Relaxed structures from a DFT study of Sb on N's site in GaN (P63mc)

They can include metastable forms and reference structures, such as a clean host or a free molecule. Learned potentials proposed many of the starting structures, and made any amorphous part.

A periodic cell (Ga150N149Sb, charge +1, net moment 1 μB), relaxed in HSE06:
300
Lattice="15.9242 0 0 -7.9621 13.7908 0 0 0 15.534" pbc="T T T"
Ga -0.001 1.822 0.002
Ga 3.181 1.837 0.004
Ga 12.742 1.837 0.004
Ga -1.634 4.506 0.008
Ga 1.633 4.506 0.008
Ga 7.961 4.597 -0.001
Ga -3.193 7.351 0.01
Ga 3.191 7.351 0.01
Ga -4.877 10.123 0.008
Ga 4.876 10.123 0.008
Ga 7.961 10.117 0.004
Ga -6.385 12.88 0.002
Ga -0.001 12.88 0.01
Ga 6.383 12.88 0.002
Ga -3.244 12.953 0.008
Ga 3.242 12.953 0.008
Ga -0.001 6.94 0.113
Ga -1.952 10.321 0.113
Ga 1.951 10.321 0.113
N -0.001 1.834 1.954
N 3.181 1.837 1.955
N 6.367 1.84 1.951
N 9.556 1.84 1.951
N 12.742 1.837 1.955
N -1.598 4.581 1.961
N 1.597 4.581 1.961
N 4.777 4.594 1.951
N 7.961 4.597 1.952
N 11.146 4.594 1.951
N -0.001 7.296 2.018
N -3.185 7.355 1.963
N 3.184 7.355 1.963
N 6.371 7.356 1.951
N 9.552 7.356 1.951
N -4.795 10.117 1.961
N -1.644 10.143 2.018
N 1.643 10.143 2.018
N 4.793 10.117 1.961
N 7.961 10.117 1.955
N -6.375 12.874 1.954
N -3.197 12.884 1.961
N -0.001 12.871 1.963
N 3.196 12.884 1.961
N 6.373 12.874 1.954
Ga 1.59 0.919 2.594
Ga 4.774 0.931 2.598
Ga 7.961 0.93 2.587
Ga 11.149 0.931 2.598
Ga 14.332 0.919 2.594
Ga -0.001 3.667 2.596
Ga 3.193 3.669 2.598
Ga 6.371 3.679 2.589
Ga 9.552 3.679 2.589
Ga 12.73 3.669 2.598
Ga -1.621 6.409 2.628
Ga 1.62 6.409 2.628
Ga 4.786 6.43 2.587
Ga 7.961 6.433 2.589
Ga 11.137 6.43 2.587
Ga -3.222 9.183 2.628
Ga -0.001 9.194 2.559
Ga 3.221 9.183 2.628
Ga 6.381 9.19 2.598
Ga 9.542 9.19 2.598
Ga -4.787 11.957 2.596
Ga -1.602 11.989 2.628
Ga 1.6 11.989 2.628
Ga 4.786 11.957 2.596
Ga 7.961 11.954 2.594
N 1.592 0.92 4.544
N 4.777 0.924 4.546
N 7.961 0.926 4.539
N 11.146 0.924 4.546
N 14.331 0.92 4.544
N -0.001 3.674 4.545
N 3.188 3.675 4.546
N 6.37 3.678 4.541
N 9.553 3.678 4.541
N 12.735 3.675 4.546
N 4.782 6.432 4.539
N 7.961 6.434 4.541
N 11.14 6.432 4.539
N -0.001 9.194 4.522
N 6.373 9.191 4.546
N 9.55 9.191 4.546
N -4.781 11.954 4.545
N 4.78 11.954 4.545
N 7.961 11.952 4.544
N -1.601 6.429 4.567
N 1.6 6.429 4.567
N -3.195 9.19 4.567
N 3.194 9.19 4.567
N -1.595 11.962 4.567
N 1.594 11.962 4.567
Ga -0.001 1.835 5.181
Ga 3.183 1.838 5.182
Ga 6.37 1.843 5.18
Ga 9.553 1.843 5.18
Ga 12.74 1.838 5.182
Ga -1.595 4.583 5.183
Ga 1.594 4.583 5.183
Ga 4.781 4.595 5.18
Ga 7.961 4.597 5.178
Ga 11.142 4.595 5.18
Ga -3.2 7.347 5.184
Ga 3.198 7.347 5.184
Ga -0.001 7.355 5.174
Ga 6.372 7.352 5.18
Ga 9.55 7.352 5.18
Ga -4.791 10.119 5.183
Ga -1.593 10.113 5.174
Ga 1.592 10.113 5.174
Ga 4.789 10.119 5.183
Ga 7.961 10.114 5.182
Ga -6.374 12.873 5.181
Ga -3.197 12.88 5.183
Ga -0.001 12.888 5.184
Ga 3.195 12.88 5.183
Ga 6.372 12.873 5.181
N -0.001 1.836 7.131
N 3.183 1.838 7.132
N 6.369 1.841 7.131
N 9.554 1.841 7.131
N 12.74 1.838 7.132
N -1.594 4.586 7.129
N 1.592 4.586 7.129
N 4.778 4.596 7.131
N 7.961 4.597 7.13
N 11.145 4.596 7.131
N -3.195 7.349 7.128
N 3.194 7.349 7.128
N -0.001 7.356 7.139
N 6.37 7.354 7.131
N 9.552 7.354 7.131
N -4.787 10.118 7.129
N -1.592 10.113 7.139
N 1.591 10.113 7.138
N 4.786 10.118 7.129
N 7.961 10.115 7.132
N -6.373 12.873 7.131
N -3.194 12.877 7.129
N -0.001 12.883 7.128
N 3.193 12.877 7.129
N 6.371 12.873 7.131
Ga -1.607 6.423 7.74
Ga 1.606 6.423 7.74
Ga -3.203 9.188 7.74
Ga 3.202 9.188 7.74
Ga -1.597 11.971 7.74
Ga 1.595 11.971 7.74
Ga 1.591 0.919 7.766
Ga 4.776 0.925 7.766
Ga 7.961 0.929 7.77
Ga 11.147 0.925 7.766
Ga 14.332 0.919 7.766
Ga -0.001 3.671 7.766
Ga 3.189 3.674 7.766
Ga 6.371 3.678 7.767
Ga 9.552 3.678 7.767
Ga 12.734 3.674 7.766
Ga 4.785 6.431 7.77
Ga 7.961 6.434 7.767
Ga 11.138 6.431 7.77
Ga -0.001 9.194 7.764
Ga 6.374 9.192 7.766
Ga 9.549 9.192 7.766
Ga -4.783 11.955 7.766
Ga 4.782 11.955 7.766
Ga 7.961 11.953 7.766
N 1.591 0.919 9.717
N 4.776 0.926 9.717
N 7.961 0.923 9.722
N 11.146 0.926 9.717
N 14.332 0.919 9.717
N -0.001 3.675 9.717
N 3.19 3.674 9.717
N 6.37 3.678 9.719
N 9.553 3.678 9.719
N 12.733 3.674 9.717
N -1.618 6.415 9.69
N 1.617 6.415 9.69
N 4.78 6.434 9.722
N 7.961 6.434 9.719
N 11.143 6.434 9.722
N -3.216 9.182 9.69
N 3.215 9.182 9.69
N 6.375 9.191 9.717
N 9.548 9.191 9.717
N -4.78 11.953 9.717
N -1.598 11.984 9.69
N 1.597 11.984 9.69
N 4.779 11.953 9.717
N 7.961 11.953 9.717
N -0.001 9.194 9.771
Ga -1.6 4.579 10.349
Ga 1.598 4.579 10.349
Ga -0.001 7.27 10.25
Ga -4.797 10.117 10.349
Ga 4.795 10.117 10.349
Ga -1.667 10.156 10.25
Ga 1.666 10.156 10.25
Ga -3.198 12.886 10.349
Ga 3.196 12.886 10.349
Ga -0.001 1.835 10.354
Ga 3.182 1.838 10.351
Ga 6.369 1.843 10.356
Ga 9.554 1.843 10.356
Ga 12.74 1.838 10.351
Ga 4.78 4.595 10.356
Ga 7.961 4.597 10.355
Ga 11.143 4.595 10.356
Ga -3.192 7.351 10.35
Ga 3.191 7.351 10.35
Ga 6.372 7.353 10.356
Ga 9.55 7.353 10.356
Ga 7.961 10.115 10.351
Ga -6.374 12.873 10.354
Ga -0.001 12.879 10.35
Ga 6.372 12.873 10.354
N -0.001 7.285 12.214
N -1.654 10.148 12.214
N 1.653 10.149 12.214
N -0.001 1.835 12.306
N 3.181 1.837 12.3
N 6.37 1.839 12.308
N 9.553 1.839 12.308
N 12.742 1.837 12.3
N -1.595 4.585 12.301
N 1.593 4.585 12.301
N 4.777 4.598 12.308
N 7.961 4.597 12.306
N 11.146 4.598 12.308
N -3.179 7.359 12.311
N 3.178 7.359 12.311
N 6.368 7.354 12.308
N 9.554 7.354 12.308
Ga 0 9.194 12.292
N -4.789 10.118 12.301
N 4.788 10.118 12.301
N 7.961 10.117 12.3
N -6.373 12.873 12.306
N -3.195 12.879 12.301
N -0.001 12.864 12.311
N 3.194 12.879 12.301
N 6.372 12.873 12.306
Ga 1.591 0.919 12.941
Ga 4.772 0.928 12.937
Ga 7.961 0.923 12.947
Ga 11.15 0.928 12.937
Ga 14.332 0.919 12.941
Ga -0.001 3.669 12.942
Ga 3.19 3.67 12.937
Ga 6.371 3.679 12.944
Ga 9.552 3.679 12.944
Ga 12.733 3.67 12.937
Ga -1.602 6.414 12.941
Ga 1.601 6.414 12.941
Ga 4.779 6.434 12.947
Ga 7.961 6.433 12.944
Ga 11.144 6.434 12.947
Ga -3.209 9.196 12.941
Ga 3.207 9.196 12.941
Ga 6.379 9.193 12.937
Ga 9.544 9.193 12.937
Ga -4.785 11.956 12.942
Ga -1.607 11.971 12.941
Ga 1.606 11.971 12.941
Ga 4.784 11.956 12.942
Ga 7.961 11.953 12.941
Sb -0.001 9.194 14.814
N 1.592 0.919 14.895
N 7.961 0.925 14.9
N 14.331 0.919 14.895
N 4.765 0.96 14.888
N 11.158 0.96 14.888
N 3.214 3.647 14.888
N 12.709 3.647 14.888
N -0.001 3.657 14.901
N 6.374 3.681 14.895
N 9.549 3.681 14.895
N -1.656 6.317 14.897
N 1.655 6.317 14.897
N 4.781 6.433 14.9
N 7.961 6.43 14.895
N 11.142 6.433 14.9
N -3.32 9.199 14.897
N 3.319 9.199 14.897
N 6.41 9.183 14.888
N 9.513 9.183 14.888
N -4.796 11.962 14.901
N 4.794 11.962 14.901
N 7.961 11.952 14.895
N -1.665 12.066 14.897
N 1.663 12.066 14.897
Ga 6.37 1.847 15.531
Ga 9.553 1.847 15.531
Ga 4.785 4.594 15.531
Ga 11.138 4.594 15.531
Ga 6.376 7.35 15.531
Ga 9.547 7.35 15.531

A periodic cell (Ga150N149Sb), relaxed in HSE06:
300
Lattice="15.9242 0 0 -7.9621 13.7908 0 0 0 15.534" pbc="T T T"
Ga 0 1.824 0.001
Ga 3.181 1.837 0.003
Ga 12.742 1.837 0.002
Ga -1.63 4.516 0.004
Ga 1.629 4.516 0.004
Ga 7.962 4.597 -0.001
Ga -3.181 7.358 0.004
Ga 3.18 7.358 0.004
Ga -4.867 10.121 0.004
Ga 4.866 10.121 0.004
Ga 7.962 10.117 0.003
Ga -6.382 12.878 0.001
Ga -3.237 12.944 0.004
Ga 0 12.866 0.004
Ga 3.236 12.944 0.004
Ga 6.382 12.878 0.001
Ga -0.001 6.976 0.142
Ga -1.921 10.303 0.142
Ga 1.92 10.303 0.142
N 0 1.833 1.954
N 3.181 1.837 1.955
N 6.367 1.841 1.951
N 9.556 1.841 1.951
N 12.742 1.837 1.955
N -1.6 4.577 1.961
N 1.599 4.577 1.96
N 4.778 4.594 1.951
N 7.962 4.597 1.953
N 11.146 4.594 1.951
N -3.185 7.355 1.963
N 3.184 7.355 1.963
N 6.372 7.356 1.951
N 9.551 7.356 1.951
N -4.798 10.117 1.961
N 4.797 10.117 1.96
N 7.962 10.117 1.955
N -6.375 12.874 1.954
N -3.199 12.887 1.961
N 0 12.871 1.963
N 3.198 12.887 1.96
N 6.374 12.874 1.954
N 0 7.277 2.058
N -1.661 10.152 2.058
N 1.66 10.152 2.058
Ga 0 9.194 2.54
Ga 1.591 0.919 2.593
Ga 4.774 0.931 2.597
Ga 7.962 0.927 2.584
Ga 11.15 0.931 2.596
Ga 14.333 0.919 2.593
Ga 0 3.669 2.594
Ga 3.193 3.669 2.597
Ga 6.371 3.678 2.588
Ga 9.552 3.678 2.588
Ga 12.731 3.669 2.597
Ga -1.622 6.406 2.635
Ga 1.621 6.406 2.635
Ga 4.784 6.432 2.584
Ga 7.962 6.434 2.588
Ga 11.14 6.432 2.584
Ga -3.225 9.183 2.635
Ga 3.224 9.183 2.635
Ga 6.381 9.191 2.597
Ga 9.543 9.191 2.597
Ga -4.785 11.956 2.594
Ga -1.604 11.992 2.635
Ga 1.603 11.992 2.635
Ga 4.785 11.956 2.594
Ga 7.962 11.953 2.593
N 1.592 0.919 4.545
N 4.776 0.926 4.546
N 7.962 0.929 4.538
N 11.147 0.926 4.546
N 14.331 0.919 4.545
N 0 3.673 4.544
N 3.19 3.674 4.546
N 6.371 3.678 4.542
N 9.553 3.678 4.542
N 12.734 3.674 4.546
N 4.786 6.431 4.538
N 7.962 6.434 4.542
N 11.138 6.431 4.538
N 0 9.194 4.517
N 6.375 9.191 4.546
N 9.548 9.191 4.546
N -4.782 11.954 4.544
N 4.781 11.954 4.544
N 7.962 11.952 4.545
N -1.608 6.424 4.573
N 1.607 6.424 4.573
N -3.203 9.187 4.573
N 3.202 9.187 4.573
N -1.595 11.971 4.573
N 1.595 11.971 4.573
Ga 0 1.836 5.181
Ga 3.184 1.838 5.183
Ga 6.37 1.843 5.18
Ga 9.553 1.843 5.18
Ga 12.739 1.838 5.183
Ga -1.595 4.582 5.185
Ga 1.594 4.582 5.185
Ga 4.781 4.595 5.18
Ga 7.962 4.597 5.179
Ga 11.143 4.595 5.18
Ga -3.202 7.345 5.186
Ga 3.201 7.345 5.186
Ga 0 7.355 5.162
Ga 6.372 7.352 5.18
Ga 9.551 7.352 5.18
Ga -4.792 10.118 5.185
Ga -1.593 10.113 5.162
Ga 1.592 10.113 5.162
Ga 4.791 10.118 5.185
Ga 7.962 10.114 5.183
Ga -6.373 12.873 5.181
Ga -3.197 12.881 5.185
Ga 0 12.89 5.186
Ga 3.196 12.881 5.185
Ga 6.372 12.873 5.181
N 0 1.836 7.132
N 3.183 1.838 7.133
N 6.369 1.841 7.132
N 9.554 1.841 7.132
N 12.74 1.838 7.133
N -1.594 4.583 7.129
N 1.593 4.583 7.129
N 4.779 4.596 7.132
N 7.962 4.597 7.132
N 11.145 4.596 7.132
N -3.198 7.347 7.125
N 3.198 7.347 7.125
N 0 7.351 7.121
N 6.371 7.354 7.132
N 9.552 7.354 7.132
N -4.79 10.119 7.129
N -1.596 10.115 7.121
N 1.596 10.115 7.121
N 4.79 10.119 7.129
N 7.962 10.114 7.133
N -6.373 12.873 7.132
N -3.197 12.879 7.129
N 0 12.886 7.125
N 3.196 12.879 7.129
N 6.372 12.873 7.132
Ga -1.605 6.426 7.736
Ga 1.604 6.425 7.735
Ga -3.2 9.188 7.736
Ga 0 9.194 7.743
Ga 3.199 9.188 7.735
Ga -1.596 11.967 7.735
Ga 1.595 11.967 7.735
Ga 1.591 0.919 7.768
Ga 4.776 0.924 7.769
Ga 7.962 0.927 7.773
Ga 11.147 0.924 7.769
Ga 14.332 0.919 7.768
Ga 0 3.672 7.768
Ga 3.188 3.675 7.769
Ga 6.37 3.678 7.769
Ga 9.553 3.678 7.769
Ga 12.735 3.675 7.769
Ga 4.783 6.432 7.773
Ga 7.962 6.435 7.769
Ga 11.14 6.432 7.773
Ga 6.373 9.192 7.769
Ga 9.55 9.192 7.769
Ga -4.782 11.955 7.768
Ga 4.782 11.955 7.768
Ga 7.962 11.953 7.768
N 1.591 0.919 9.719
N 4.776 0.925 9.719
N 7.962 0.923 9.724
N 11.147 0.925 9.719
N 14.332 0.919 9.719
N 0 3.675 9.718
N 3.189 3.674 9.719
N 6.37 3.678 9.721
N 9.553 3.678 9.721
N 12.734 3.674 9.719
N -1.618 6.416 9.677
N 1.617 6.416 9.677
N 4.78 6.434 9.724
N 7.962 6.434 9.721
N 11.143 6.434 9.724
N -3.215 9.181 9.677
N 0 9.194 9.709
N 3.214 9.181 9.677
N 6.375 9.191 9.719
N 9.549 9.191 9.719
N -4.78 11.953 9.718
N -1.597 11.984 9.677
N 1.596 11.984 9.677
N 4.779 11.953 9.718
N 7.962 11.953 9.719
Ga 0 7.295 10.246
Ga -1.645 10.143 10.246
Ga 1.644 10.143 10.246
Ga -1.597 4.589 10.35
Ga 1.596 4.59 10.35
Ga -3.185 7.355 10.347
Ga 3.184 7.355 10.347
Ga -4.786 10.113 10.35
Ga 4.785 10.113 10.35
Ga -3.19 12.879 10.35
Ga 0 12.871 10.347
Ga 3.189 12.879 10.35
Ga 0 1.837 10.355
Ga 3.183 1.838 10.353
Ga 6.37 1.84 10.358
Ga 9.554 1.841 10.358
Ga 12.74 1.838 10.353
Ga 4.779 4.596 10.358
Ga 7.962 4.597 10.357
Ga 11.145 4.596 10.358
Ga 6.371 7.354 10.358
Ga 9.553 7.354 10.358
Ga 7.962 10.114 10.353
Ga -6.371 12.872 10.355
Ga 6.37 12.872 10.355
N 0 7.273 12.168
N -1.664 10.154 12.168
N 1.663 10.154 12.168
N 0 1.835 12.307
N 3.182 1.837 12.302
N 6.371 1.838 12.31
N 9.552 1.838 12.31
N 12.742 1.837 12.302
N -1.596 4.586 12.301
N 1.595 4.586 12.301
N 4.777 4.599 12.31
N 7.962 4.597 12.308
N 11.146 4.599 12.31
N -3.176 7.36 12.309
N 3.175 7.36 12.309
N 6.368 7.354 12.31
N 9.555 7.354 12.31
N -4.789 10.116 12.301
N 4.788 10.116 12.301
N 7.962 10.116 12.302
N -6.373 12.873 12.307
N -3.194 12.879 12.301
N 0 12.86 12.309
N 3.193 12.879 12.301
N 6.372 12.873 12.307
Ga 0 9.194 12.453
Ga 1.592 0.919 12.941
Ga 4.774 0.924 12.938
Ga 7.962 0.912 12.947
Ga 11.149 0.924 12.938
Ga 14.331 0.919 12.941
Ga 0 3.673 12.94
Ga 3.187 3.673 12.938
Ga 6.37 3.678 12.945
Ga 9.553 3.678 12.945
Ga 12.736 3.673 12.938
Ga -1.582 6.428 12.935
Ga 1.581 6.428 12.935
Ga 4.771 6.439 12.947
Ga 7.962 6.434 12.945
Ga 11.152 6.439 12.947
Ga -3.186 9.207 12.935
Ga 3.185 9.207 12.935
Ga 6.375 9.194 12.938
Ga 9.549 9.194 12.938
Ga -1.605 11.946 12.935
Ga 1.604 11.946 12.935
Ga -4.781 11.954 12.94
Ga 4.781 11.954 12.94
Ga 7.962 11.952 12.941
Sb -0.001 9.194 14.835
N 1.591 0.919 14.896
N 7.962 0.921 14.901
N 14.332 0.919 14.896
N 4.765 0.958 14.889
N 11.158 0.958 14.889
N 3.212 3.648 14.889
N 12.711 3.648 14.889
N 0 3.655 14.9
N 6.374 3.68 14.897
N 9.549 3.68 14.897
N -1.648 6.32 14.897
N 1.647 6.32 14.897
N 4.778 6.435 14.901
N 7.962 6.43 14.897
N 11.145 6.435 14.901
N -3.313 9.204 14.897
N 3.312 9.204 14.897
N 6.409 9.185 14.889
N 9.515 9.185 14.889
N -4.797 11.963 14.9
N 4.796 11.963 14.9
N 7.962 11.953 14.896
N -1.665 12.058 14.897
N 1.664 12.057 14.897
Ga 6.371 1.844 15.53
Ga 9.552 1.844 15.53
Ga 4.782 4.596 15.53
Ga 11.141 4.596 15.53
Ga 6.373 7.351 15.53
Ga 9.55 7.351 15.53

A periodic cell (Ga150N149Sb, charge +2, net moment 2 μB), relaxed in DD-r2SCAN (18.4% exact exchange):
300
Lattice="15.8551 0 0 -7.9275 13.7309 0 0 0 15.4707" pbc="T T T"
Ga -0.001 1.816 0
Ga 3.167 1.829 0
Ga 12.687 1.829 0
Ga -1.622 4.497 0.004
Ga 1.62 4.497 0.004
Ga 7.927 4.577 -0.001
Ga -3.186 7.315 0.02
Ga 3.185 7.315 0.02
Ga -4.845 10.079 0.004
Ga 4.843 10.079 0.004
Ga 7.927 10.073 0
Ga -6.355 12.823 0
Ga -0.001 12.832 0.02
Ga 6.354 12.823 0
Ga -3.224 12.887 0.004
Ga 3.222 12.886 0.004
Ga 0 6.87 0.217
Ga -1.979 10.297 0.217
Ga 1.977 10.296 0.218
N -0.001 1.829 1.941
N 3.168 1.829 1.941
N 6.34 1.832 1.941
N 9.514 1.832 1.941
N 12.686 1.829 1.941
N -1.59 4.57 1.945
N 1.588 4.57 1.945
N 4.756 4.575 1.941
N 7.927 4.577 1.942
N 11.098 4.575 1.941
N 6.343 7.324 1.941
N 9.511 7.324 1.941
N -4.765 10.07 1.945
N 4.763 10.07 1.946
N 7.927 10.072 1.941
N -6.344 12.817 1.941
N -3.175 12.822 1.945
N 3.174 12.822 1.946
N 6.343 12.817 1.941
N -3.171 7.324 1.96
N 3.169 7.324 1.96
N -0.001 12.815 1.96
N -0.001 7.262 2.058
N -1.639 10.1 2.057
N 1.638 10.1 2.058
Ga 1.584 0.915 2.582
Ga 4.753 0.929 2.586
Ga 7.927 0.933 2.583
Ga 11.1 0.929 2.586
Ga 14.27 0.915 2.582
Ga -0.001 3.651 2.587
Ga 3.181 3.653 2.586
Ga 6.344 3.663 2.58
Ga 9.51 3.663 2.58
Ga 12.673 3.653 2.586
Ga -1.629 6.376 2.648
Ga 1.628 6.376 2.648
Ga 4.771 6.399 2.583
Ga 7.927 6.405 2.58
Ga 11.083 6.399 2.583
Ga -3.22 9.132 2.648
Ga 3.219 9.133 2.648
Ga 6.354 9.15 2.586
Ga 9.5 9.15 2.586
Ga 0 9.154 2.583
Ga -4.766 11.905 2.586
Ga 4.765 11.905 2.587
Ga 7.927 11.902 2.582
Ga -1.592 11.953 2.648
Ga 1.591 11.953 2.648
N 1.585 0.916 4.522
N 4.756 0.919 4.523
N 7.927 0.924 4.521
N 11.098 0.919 4.523
N 14.269 0.916 4.522
N -0.001 3.659 4.523
N 3.174 3.66 4.523
N 6.342 3.662 4.521
N 9.512 3.662 4.521
N 12.68 3.66 4.523
N 4.763 6.404 4.521
N 7.927 6.407 4.521
N 11.091 6.404 4.521
N -0.001 9.154 4.522
N 6.345 9.152 4.523
N 9.509 9.152 4.523
N -4.76 11.902 4.523
N 4.758 11.902 4.523
N 7.927 11.9 4.522
N -1.598 6.399 4.564
N 1.597 6.399 4.564
N -3.185 9.148 4.564
N 3.184 9.148 4.564
N -1.588 11.915 4.564
N 1.587 11.915 4.564
Ga -0.001 1.826 5.16
Ga 3.169 1.83 5.161
Ga 6.341 1.836 5.161
Ga 9.513 1.836 5.161
Ga 12.685 1.83 5.161
Ga -1.589 4.557 5.17
Ga 1.587 4.557 5.17
Ga 4.76 4.574 5.161
Ga 7.927 4.577 5.158
Ga 11.094 4.574 5.161
Ga -3.192 7.312 5.178
Ga -0.001 7.32 5.166
Ga 3.191 7.312 5.178
Ga 6.346 7.321 5.161
Ga 9.507 7.321 5.161
Ga -4.775 10.077 5.17
Ga -1.589 10.071 5.166
Ga 1.588 10.071 5.166
Ga 4.774 10.077 5.17
Ga 7.927 10.071 5.161
Ga -6.347 12.818 5.16
Ga -3.187 12.828 5.17
Ga -0.001 12.839 5.178
Ga 3.186 12.828 5.17
Ga 6.346 12.818 5.16
N -0.001 1.828 7.1
N 3.169 1.83 7.101
N 6.341 1.833 7.102
N 9.513 1.833 7.102
N 12.685 1.83 7.101
N -1.587 4.562 7.102
N 1.585 4.562 7.102
N 4.757 4.576 7.102
N 7.927 4.577 7.101
N 11.097 4.576 7.102
N -3.185 7.316 7.104
N -0.001 7.32 7.111
N 3.184 7.316 7.104
N 6.343 7.323 7.102
N 9.51 7.323 7.102
N -4.77 10.076 7.102
N -1.589 10.071 7.111
N 1.587 10.071 7.111
N 4.769 10.076 7.102
N 7.927 10.071 7.101
N -6.345 12.817 7.1
N -3.184 12.824 7.102
N -0.001 12.831 7.104
N 3.183 12.824 7.102
N 6.344 12.817 7.1
Ga 1.584 0.915 7.734
Ga 4.754 0.922 7.737
Ga 7.927 0.928 7.741
Ga 11.099 0.922 7.737
Ga 14.27 0.915 7.734
Ga -0.001 3.653 7.738
Ga 3.175 3.657 7.737
Ga 6.343 3.663 7.736
Ga 9.511 3.663 7.736
Ga 12.678 3.657 7.737
Ga -1.602 6.393 7.709
Ga 1.601 6.393 7.709
Ga 4.766 6.402 7.741
Ga 7.927 6.406 7.736
Ga 11.087 6.402 7.741
Ga -3.193 9.148 7.709
Ga 3.191 9.148 7.709
Ga -0.001 9.154 7.726
Ga 6.348 9.152 7.737
Ga 9.506 9.152 7.737
Ga -4.765 11.904 7.738
Ga -1.591 11.922 7.709
Ga 1.59 11.921 7.709
Ga 4.763 11.904 7.738
Ga 7.927 11.901 7.734
N -1.614 6.386 9.645
N 1.613 6.386 9.645
N -3.205 9.141 9.645
N 3.203 9.141 9.645
N -1.591 11.936 9.645
N 1.59 11.935 9.645
N 1.584 0.915 9.678
N 4.755 0.923 9.68
N 7.927 0.922 9.684
N 11.098 0.923 9.68
N 14.269 0.915 9.678
N -0.001 3.659 9.681
N 3.176 3.658 9.68
N 6.343 3.662 9.679
N 9.511 3.662 9.679
N 12.677 3.657 9.68
N 4.761 6.405 9.684
N 7.927 6.406 9.679
N 11.092 6.405 9.684
N -0.001 9.154 9.701
N 6.348 9.151 9.68
N 9.506 9.151 9.68
N -4.76 11.902 9.681
N 4.758 11.902 9.681
N 7.927 11.901 9.678
Ga -0.001 7.248 10.191
Ga -1.652 10.107 10.191
Ga 1.65 10.107 10.191
Ga -0.001 1.827 10.31
Ga 3.168 1.83 10.308
Ga 6.341 1.836 10.312
Ga 9.512 1.836 10.312
Ga 12.685 1.83 10.308
Ga -1.593 4.562 10.304
Ga 1.591 4.562 10.304
Ga 4.76 4.575 10.312
Ga 7.927 4.577 10.31
Ga 11.094 4.575 10.312
Ga -3.179 7.319 10.299
Ga 3.177 7.319 10.299
Ga 6.345 7.321 10.312
Ga 9.508 7.321 10.312
Ga -4.773 10.071 10.303
Ga 4.772 10.071 10.304
Ga 7.927 10.072 10.308
Ga -6.346 12.818 10.31
Ga -3.181 12.829 10.303
Ga -0.001 12.823 10.299
Ga 3.18 12.829 10.304
Ga 6.345 12.818 10.31
N -0.001 7.244 12.125
N -1.656 10.109 12.124
N 1.653 10.109 12.125
N -0.001 1.828 12.257
N 3.168 1.83 12.253
N 6.344 1.831 12.258
N 9.51 1.831 12.258
N 12.686 1.83 12.253
N -1.589 4.567 12.254
N 1.588 4.567 12.254
N 4.757 4.579 12.258
N 7.927 4.577 12.255
N 11.097 4.579 12.258
N -3.163 7.328 12.259
N 3.162 7.328 12.259
N 6.34 7.321 12.258
N 9.513 7.321 12.258
Ga -0.002 9.154 12.292
N -4.767 10.072 12.254
N 4.766 10.072 12.254
N 7.927 10.072 12.253
N -6.345 12.817 12.257
N -3.179 12.823 12.254
N -0.001 12.806 12.259
N 3.177 12.823 12.254
N 6.344 12.817 12.257
Ga 1.585 0.915 12.885
Ga 4.755 0.925 12.877
Ga 7.927 0.916 12.888
Ga 11.099 0.925 12.877
Ga 14.269 0.915 12.885
Ga -0.001 3.654 12.881
Ga 3.178 3.656 12.877
Ga 6.344 3.663 12.887
Ga 9.509 3.663 12.887
Ga 12.676 3.656 12.877
Ga -1.582 6.396 12.857
Ga 1.58 6.396 12.857
Ga 4.756 6.408 12.888
Ga 7.927 6.404 12.887
Ga 11.097 6.408 12.888
Ga -3.18 9.164 12.856
Ga 3.179 9.164 12.857
Ga 6.35 9.151 12.877
Ga 9.504 9.151 12.877
Ga -4.764 11.904 12.881
Ga -1.599 11.903 12.856
Ga 1.597 11.902 12.857
Ga 4.763 11.904 12.881
Ga 7.927 11.9 12.885
Sb -0.001 9.154 14.714
N 1.586 0.916 14.833
N 4.754 0.943 14.825
N 7.927 0.912 14.837
N 11.1 0.943 14.825
N 14.267 0.916 14.833
N 3.193 3.646 14.825
N 12.661 3.646 14.825
N -0.001 3.654 14.837
N 6.346 3.664 14.833
N 9.508 3.664 14.833
N -1.613 6.353 14.833
N 1.612 6.353 14.833
N 4.753 6.409 14.837
N 7.927 6.403 14.833
N 11.101 6.409 14.837
N 6.366 9.142 14.825
N 9.488 9.142 14.825
N -3.233 9.158 14.833
N 3.232 9.158 14.833
N -4.764 11.904 14.837
N 4.762 11.904 14.837
N 7.927 11.899 14.833
N -1.62 11.951 14.833
N 1.619 11.951 14.833
Ga 6.346 1.842 15.469
Ga 9.508 1.842 15.469
Ga 4.767 4.575 15.469
Ga 11.086 4.575 15.469
Ga 6.349 7.314 15.469
Ga 9.505 7.314 15.469
